Relaxed structures from a DFT study of the reaction H(g) + CH3* → CH2* + H2(g) (abstraction by a radical) at a surface Si atom on otherwise H-covered 4H-SiC(0001)

They can include metastable forms and reference structures, such as a clean host or a free molecule. Learned potentials proposed many of the starting structures, and made any amorphous part.

A slab (C49H25Si48, net moment 1 μB), relaxed in r2SCAN+rVV10 with the first 36 atoms held:
122
Lattice="10.6518 0 0 -5.3259 9.2247 0 0 0 25" pbc="T T F"
H 1.775 0 6
H 7.101 0 6
H -0.888 1.538 6
H 4.438 1.538 6
H 1.775 3.075 6
H 7.101 3.075 6
H -0.888 4.612 6
H 4.438 4.612 6
H -3.551 6.15 6
H 1.775 6.15 6
H -0.888 7.687 6
H 4.438 7.687 6
C 1.775 0 7.08
C 7.101 0 7.08
C -0.888 1.538 7.08
C 4.438 1.538 7.08
C 1.775 3.075 7.08
C 7.101 3.075 7.08
C -0.888 4.612 7.08
C 4.438 4.612 7.08
C -3.551 6.15 7.08
C 1.775 6.15 7.08
C -0.888 7.687 7.08
C 4.438 7.687 7.08
Si 3.551 0 7.707
Si 8.877 0 7.707
Si 0.888 1.538 7.707
Si 6.213 1.538 7.707
Si -1.775 3.075 7.707
Si 3.551 3.075 7.707
Si 0.888 4.612 7.707
Si 6.213 4.612 7.707
Si -1.775 6.15 7.707
Si 3.551 6.15 7.707
Si -4.438 7.687 7.707
Si 0.888 7.687 7.707
C 3.55 0 9.589
C 8.877 0 9.589
C 0.888 1.538 9.589
C 6.213 1.538 9.588
C -1.775 3.075 9.589
C 3.55 3.075 9.589
C 0.888 4.612 9.589
C 6.213 4.612 9.589
C -1.775 6.15 9.588
C 3.55 6.149 9.589
C -4.439 7.687 9.589
C 0.888 7.687 9.589
Si 0.001 0.001 10.223
Si 5.326 0 10.222
Si 2.663 1.538 10.224
Si 7.989 1.538 10.222
Si 0 3.075 10.224
Si 5.325 3.075 10.223
Si -2.663 4.612 10.222
Si 2.663 4.612 10.225
Si 0 6.149 10.223
Si 5.326 6.15 10.223
Si -2.663 7.687 10.222
Si 2.663 7.687 10.223
C 0.001 0.002 12.114
C 5.326 0 12.111
C 2.663 1.538 12.114
C 7.989 1.537 12.111
C 0 3.075 12.114
C 5.325 3.075 12.113
C -2.663 4.612 12.111
C 2.662 4.611 12.116
C 0 6.149 12.113
C 5.325 6.15 12.113
C -2.663 7.688 12.111
C 2.663 7.687 12.113
Si 3.55 0 12.739
Si 8.877 0 12.74
Si 0.889 1.54 12.745
Si 6.214 1.538 12.737
Si -1.775 3.075 12.739
Si 3.55 3.074 12.746
Si 0.887 4.612 12.746
Si 6.213 4.612 12.739
Si 3.55 6.149 12.742
Si -1.776 6.151 12.737
Si -4.439 7.688 12.739
Si 0.887 7.688 12.739
C 3.55 -0.001 14.624
C 8.877 0 14.624
C 0.89 1.542 14.633
C 6.216 1.537 14.62
C -1.776 3.075 14.624
C 3.551 3.073 14.632
C 0.885 4.612 14.632
C 6.214 4.613 14.623
C 3.55 6.149 14.629
C -1.777 6.152 14.62
C -4.439 7.688 14.624
C 0.887 7.688 14.623
Si 1.775 0 15.244
Si 7.102 0 15.241
Si -0.888 1.537 15.245
Si 4.443 1.534 15.238
Si 7.101 3.075 15.24
Si -0.894 4.615 15.238
Si 4.44 4.612 15.246
Si -3.551 6.151 15.24
Si 1.773 6.152 15.246
Si -0.888 7.687 15.24
Si 4.438 7.688 15.243
Si 1.779 3.083 15.278
H 7.101 0.002 16.732
H 4.47 1.516 16.729
H 9.748 1.532 16.736
H 7.099 3.074 16.732
H -0.922 4.629 16.729
H 4.461 4.621 16.737
H -3.55 6.15 16.732
H 1.771 6.175 16.737
H -0.887 7.684 16.732
H 4.44 7.69 16.735
H -3.547 9.208 16.735
C 1.8 3.121 17.118
H 2.583 2.656 17.708
H 1.026 3.605 17.705
